Relaxed structures: Sc3GeN

Films of Sc3GeN with (101) faces were cut to different thicknesses. Each has the bulk's composition, and bare surfaces. Indices refer to the conventional cell of the ordered crystal (P4/mbm). The in-plane lattice was held at the bulk's, and all atoms relaxed.

The (101) surface of Sc3GeN (P4/mbm), 3.5 Å film, relaxed in r2SCAN:
10
Lattice="6.1127 0 0 0 7.537 0 0 0 16.3171" pbc="T T F"
Sc 4.756 0.737 6.404
N 3.192 1.269 7.41
Sc 1.435 2.344 7.599
Sc 5.897 5.177 7.636
Ge 3.059 4.806 7.662
Ge 0.002 0.117 8.655
Sc 4.491 2.579 8.718
Sc 2.841 7.283 8.682
N 0.136 3.654 8.907
Sc 1.7 4.187 9.913

The (101) surface of Sc3GeN (P4/mbm), 3.5 Å film, relaxed in PBEsol:
10
Lattice="6.0776 0 0 0 7.4738 0 0 0 16.3171" pbc="T T F"
Sc 4.722 0.679 6.455
N 3.175 1.256 7.455
Sc 1.41 2.309 7.606
Ge 3.054 4.759 7.617
Sc 5.872 5.156 7.609
Ge 0.015 0.123 8.7
Sc 4.449 2.573 8.711
Sc 2.833 7.199 8.708
N 0.136 3.626 8.862
Sc 1.683 4.202 9.862

The (101) surface of Sc3GeN (P4/mbm), 5.3 Å film, relaxed in r2SCAN:
15
Lattice="6.1127 0 0 0 7.537 0 0 0 18.0857" pbc="T T F"
Sc 4.449 0.162 6.471
N 3.108 1.243 7.325
Sc 0.132 5.128 7.444
Ge 3.2 5.141 7.422
Sc 1.301 2.194 7.821
Sc 4.313 2.767 8.136
N 0 3.708 9.043
Ge 0 7.476 9.043
Sc 3.056 7.476 9.043
Sc 1.799 4.648 9.949
Sc 4.811 5.222 10.265
Sc 5.981 2.287 10.642
Ge 2.913 2.274 10.664
N 3.004 6.172 10.76
Sc 1.664 7.253 11.615

The (101) surface of Sc3GeN (P4/mbm), 5.3 Å film, relaxed in PBEsol:
15
Lattice="6.0776 0 0 0 7.4738 0 0 0 18.0857" pbc="T T F"
Sc 4.432 0.128 6.506
N 3.094 1.228 7.325
Sc 0.136 5.078 7.447
Ge 3.195 5.094 7.453
Sc 1.312 2.194 7.857
Sc 4.296 2.725 8.161
N 0 3.676 9.043
Ge 0 7.413 9.043
Sc 3.039 7.413 9.043
Sc 1.782 4.627 9.924
Sc 4.766 5.159 10.229
Ge 2.882 2.259 10.632
Sc 5.942 2.275 10.639
N 2.984 6.125 10.761
Sc 1.646 7.225 11.58

The (101) surface of Sc3GeN (P4/mbm), 7.1 Å film, relaxed in r2SCAN:
20
Lattice="6.1127 0 0 0 7.537 0 0 0 19.8543" pbc="T T F"
Sc 4.4 0.109 6.629
Sc 0.308 5.165 7.288
N 3.079 1.271 7.464
Ge 3.204 5.224 7.458
Sc 1.237 2.193 7.731
Sc 4.33 2.827 8.077
N 0.067 3.745 8.878
Ge 6.108 7.501 8.973
Sc 2.947 0.056 9.23
Sc 1.826 4.675 9.89
Sc 4.882 5.232 9.964
Sc 6.004 2.314 10.624
Ge 3.052 2.406 10.881
N 3.124 6.162 10.976
Sc 1.274 7.08 11.778
Sc 4.294 0.177 12.123
N 0.022 1.099 12.39
Ge 0.148 4.683 12.396
Sc 3.365 4.742 12.567
Sc 1.344 2.261 13.226

The (101) surface of Sc3GeN (P4/mbm), 7.1 Å film, relaxed in PBEsol:
20
Lattice="6.0776 0 0 0 7.4738 0 0 0 19.8543" pbc="T T F"
Sc 4.383 0.087 6.645
Sc 0.291 5.132 7.325
N 3.065 1.241 7.461
Ge 3.191 5.155 7.479
Sc 1.26 2.206 7.789
Sc 4.309 2.768 8.143
N 0.058 3.718 8.895
Ge 6.055 7.459 8.99
Sc 2.928 0.026 9.213
Sc 1.81 4.643 9.881
Sc 4.849 5.181 9.973
Sc 5.967 2.324 10.641
Ge 3.016 2.365 10.865
N 3.097 6.106 10.959
Sc 1.27 7.056 11.711
Sc 4.299 0.144 12.065
N 0.026 1.109 12.393
Ge 0.152 4.669 12.375
Sc 3.33 4.692 12.53
Sc 1.344 2.263 13.209
